Relaxed surfaces of FeNiB (Fmmm)

Miller indices refer to the conventional cell with roughly a = 7.1 Å, b = 7.1 Å, c = 4.2 Å. A slab's termination, or an adsorbate's site, needn't be the most stable one. Unless it was free, the lattice is the bulk crystal's, which may come from another functional.

A (111) slab (6 B, 6 Fe and 6 Ni atoms, net moment 13.2 μB), relaxed in RPBE:
18
Lattice="4.1399 0 0 -1.0875 4.0675 0 0 0 22.8151" pbc="T T F"
Ni 1.963 3.729 7.146
Fe 0.917 1.349 7.536
B -0.114 3.289 7.456
Fe 3 1.887 8.669
B 2.983 4.046 8.902
Ni 0.904 3.55 9.283
Ni 0.841 1.347 10.313
B 2.916 0.85 10.646
Fe 2.898 2.991 10.841
Fe 0.822 3.538 11.974
B 1.891 1.611 12.169
Ni -0.173 1.114 12.502
Ni 2.816 2.979 13.532
B 0.736 2.482 13.913
Fe 1.808 0.574 14.146
Fe -0.25 1.112 15.279
B -0.306 3.24 15.359
Ni 1.757 2.8 15.669

A (111) slab with OH added as an adsorbate (12 B, 12 Fe, 1 H, 12 Ni and 1 O atoms, net moment 26.6 μB), relaxed in RPBE with the first 22 atoms held:
38
Lattice="3.0525 4.0675 0 -5.2274 4.0675 0 0 0 22.8151" pbc="T T F"
Ni -2.177 3.729 5.896
Ni 1.963 3.729 5.896
B -0.114 3.289 6.206
B -1.202 7.357 6.206
Fe 0.917 1.349 6.286
Fe -0.17 5.417 6.286
Fe -1.14 1.887 7.419
Fe -2.228 5.954 7.419
B -1.156 4.046 7.652
B 2.983 4.046 7.652
Ni -3.236 3.55 8.033
Ni 0.904 3.55 8.033
Ni 0.841 1.347 9.063
Ni -0.247 5.415 9.063
B -2.311 4.917 9.396
B 1.829 4.917 9.396
Fe -1.242 2.991 9.591
Fe -2.329 7.059 9.591
Fe -3.318 3.538 10.724
Fe 0.822 3.538 10.724
B -3.336 5.679 10.919
B 0.804 5.679 10.919
Ni -0.172 1.116 11.249
Ni -1.262 5.195 11.264
Ni -1.331 2.975 12.264
Ni -2.434 7.058 12.308
B 0.73 2.508 12.696
B -0.361 6.517 12.68
Fe 0.693 4.622 12.933
Fe -3.391 4.655 12.856
Fe -0.261 1.109 13.983
B -1.345 7.368 14.034
B -0.319 3.238 14.097
Fe -1.393 5.204 14.25
Ni -2.369 2.754 14.4
Ni 1.778 2.769 14.512
O -2.558 5.621 15.824
H -3.148 4.875 16.033

A (111) slab with OH added as an adsorbate (12 B, 12 Fe, 1 H, 12 Ni and 1 O atoms, net moment 26.5 μB), relaxed in RPBE with the first 22 atoms held:
38
Lattice="3.0525 4.0675 0 -5.2274 4.0675 0 0 0 22.8151" pbc="T T F"
Ni -2.177 3.729 5.896
Ni 1.963 3.729 5.896
B -0.114 3.289 6.206
B -1.202 7.357 6.206
Fe 0.917 1.349 6.286
Fe -0.17 5.417 6.286
Fe -1.14 1.887 7.419
Fe -2.228 5.954 7.419
B -1.156 4.046 7.652
B 2.983 4.046 7.652
Ni -3.236 3.55 8.033
Ni 0.904 3.55 8.033
Ni 0.841 1.347 9.063
Ni -0.247 5.415 9.063
B -2.311 4.917 9.396
B 1.829 4.917 9.396
Fe -1.242 2.991 9.591
Fe -2.329 7.059 9.591
Fe -3.318 3.538 10.724
Fe 0.822 3.538 10.724
B -3.336 5.679 10.919
B 0.804 5.679 10.919
Ni -0.187 1.096 11.232
Ni -1.256 5.16 11.253
Ni -1.279 2.957 12.31
Ni -2.382 7.044 12.289
B 0.832 2.424 12.535
B -0.32 6.536 12.639
Fe -3.396 4.636 12.882
Fe 0.709 4.608 12.913
Fe -0.243 1.175 13.952
Fe -1.349 5.199 13.996
B -1.379 7.335 14.096
Ni -2.387 2.794 14.416
Ni 1.774 2.822 14.409
B -0.379 3.392 14.683
O 0.38 3.375 15.934
H 0.615 4.289 16.194
